Relaxed surfaces of Ti3C4Hf2O2K (P-3m1)

Miller indices refer to the conventional cell with roughly a = 3.2 Å, c = 16.1 Å. A slab's termination, or an adsorbate's site, needn't be the most stable one. Unless it was free, the lattice is the bulk crystal's, which may come from another functional.

A (0001) slab (8 C, 4 Hf, 2 K, 4 O and 6 Ti atoms), relaxed in r2SCAN:
24
Lattice="3.1647 0 0 0 5.4815 0 0 0 31.8652" pbc="T T F"
K 0 0.053 7.868
O 1.582 4.601 9.739
O 0 1.801 9.792
Hf 0 3.641 10.914
Hf 1.582 0.921 10.967
C 1.582 2.753 12.206
C 0 5.47 12.219
Ti 0 1.83 13.52
Ti 1.582 4.564 13.507
C 1.582 0.916 14.696
C 0 3.652 14.697
Ti 1.582 2.742 15.935
Ti 0 5.48 15.931
C 0 1.825 17.17
C 1.582 4.57 17.168
Ti 1.582 0.911 18.345
Ti 0 3.658 18.358
C 1.582 2.753 19.646
C 0 5.469 19.659
Hf 0 1.82 20.898
Hf 1.582 4.581 20.952
O 1.582 0.94 22.073
O 0 3.622 22.127
K 1.582 2.687 23.997

A (01-14) slab (20 C, 10 Hf, 5 K, 10 O and 15 Ti atoms), relaxed in r2SCAN:
60
Lattice="3.1647 0 0 0 19.6481 0 0 0 25.3139" pbc="T T F"
K 0 6.658 7.534
O 1.582 9.069 7.701
Hf 0 10.493 7.981
C 1.582 12.049 8.036
C 1.582 1.414 8.208
O 1.582 4.503 8.193
Hf 0 2.924 8.263
Ti 0 13.659 8.272
C 1.582 15.091 8.254
C 1.582 18.077 8.324
Ti 0 16.61 8.439
Ti 0 19.548 8.432
O 0 10.42 10.042
K 1.582 8.226 10.193
Hf 1.582 12.004 10.266
C 0 3.05 10.398
Hf 1.582 4.613 10.405
C 0 13.515 10.373
Ti 1.582 1.465 10.515
O 0 6.144 10.463
Ti 1.582 15.108 10.468
C 0 16.585 10.502
Ti 1.582 18.103 10.542
C 0 19.631 10.485
O 1.582 11.926 12.481
C 1.582 1.541 12.633
C 1.582 4.631 12.642
Hf 0 13.486 12.603
Ti 0 0 12.657
Ti 0 3.037 12.652
Hf 0 6.162 12.71
K 0 9.824 12.657
C 1.582 15.017 12.672
Ti 0 16.611 12.661
C 1.582 18.107 12.681
O 1.582 7.722 12.833
C 0 0.017 14.829
Ti 1.582 1.546 14.772
C 0 3.063 14.812
Ti 1.582 4.54 14.845
Ti 1.582 18.183 14.798
C 0 6.133 14.941
O 0 13.504 14.851
Hf 1.582 15.035 14.909
C 0 16.598 14.916
Hf 1.582 7.644 15.048
K 1.582 11.422 15.121
O 0 9.228 15.272
Ti 0 0.1 16.882
Ti 0 3.038 16.875
C 1.582 1.571 16.99
Ti 0 5.99 17.042
C 1.582 4.558 17.06
O 1.582 15.145 17.12
Hf 0 16.724 17.051
C 1.582 18.234 17.106
C 1.582 7.599 17.278
Hf 0 9.155 17.333
O 1.582 10.579 17.613
K 0 12.99 17.779

A (01-12) slab (16 C, 8 Hf, 4 K, 8 O and 12 Ti atoms), relaxed in r2SCAN with the first 22 atoms held:
48
Lattice="3.1647 0 0 0 17.2019 0 0 0 28.0581" pbc="T T F"
Ti 1.582 15.217 11.763
Hf 0 5.857 12.019
C 0 16.613 12.258
O 1.582 7.338 12.484
Ti 1.582 0.873 12.73
K 0 9.474 12.73
O 1.582 11.611 12.976
C 0 2.335 13.202
Hf 0 13.092 13.442
Ti 1.582 3.732 13.697
C 1.582 14.549 13.915
C 0 5.273 14.143
Ti 0 16.09 14.361
Hf 1.582 6.73 14.616
C 1.582 0.285 14.856
O 0 8.211 15.082
Ti 0 1.747 15.328
K 1.582 10.348 15.328
O 0 12.484 15.574
C 1.582 3.209 15.8
Hf 1.582 13.965 16.04
Ti 0 4.605 16.295
O 1.582 10.381 7.539
Hf 0 11.522 8.156
C 1.582 13.026 8.722
K 1.582 8.567 9.244
Ti 0 14.443 9.325
C 1.582 15.86 9.715
O 0 10.798 10.114
Ti 0 0.07 10.304
C 1.582 1.529 10.65
Hf 1.582 12.246 10.794
Ti 0 2.903 11.22
C 0 13.695 11.295
C 1.582 4.429 11.488
C 0 15.393 16.57
C 1.582 6.127 16.763
Ti 1.582 16.919 16.838
Hf 0 7.576 17.264
C 0 1.091 17.408
Ti 1.582 2.55 17.754
O 1.582 9.024 17.945
C 0 3.962 18.343
Ti 1.582 5.379 18.733
K 0 11.255 18.814
C 0 6.796 19.336
Hf 1.582 8.3 19.903
O 0 9.441 20.519
